Crystal record: MgCrPBr (Pmm2)

MgCrPBr was built from MgVPBr (Pmm2; itself a randomly generated crystal) by replacing V by Cr.

Method
PBEsol: plane-wave DFT (VASP), gave the structure

Computing times, on virtual CPUs of a shared server
Method | k-points | One run
PBEsol (VASP) | 10×9×7 | 3.6 min on 1 CPU
One run is the wall time to compute the 4-atom cell from scratch, at fixed geometry with those k-points, plus any analysis of its bands, orbitals and charges, which differs between methods.

The density of states is a broadened average over interpolated bands, and can be 20% or more from the value at the Fermi level itself. The formation energy's elemental references include the Br2 molecule and orthorhombic P. The Fermi velocity is from interpolated bands, which at times puts it 10 to 20% too low. Bulk MgCrPBr was computed with parallel spins. At its relaxed geometry under PBEsol, the lower of two antiparallel starts ends about 20 meV per magnetic atom higher, and no other order was tried.

Structure
The crystal is orthorhombic (Pmm2). Its primitive cell in fractional coordinates:
a, b, c = 3.785, 4.397, 5.84 Å; α, β, γ = 90°, 90°, 90°
Mg 0 0 0.4898
P 0 0.5 0.6762
Cr 0.5 0.5 0.9069
Br 0.5 0 0.1633

Properties
Property | PBEsol
Formation energy (eV/atom) | −0.284
Spin moment per atom (μB) | 1.00
Volume per atom (Å³) | 24.30
Density of states at E_F (states/eV per atom) | 0.40
Mean Fermi velocity (10⁵ m/s) | 2.8

It has no band gap in PBEsol, and the states at the Fermi level are mainly Cr d. Local-orbital PBE in the program CP2K has no result, as it failed a test of convergence. The machine-learned potential MACE-MPA-0 has no result, as it relaxes the crystal to another structure.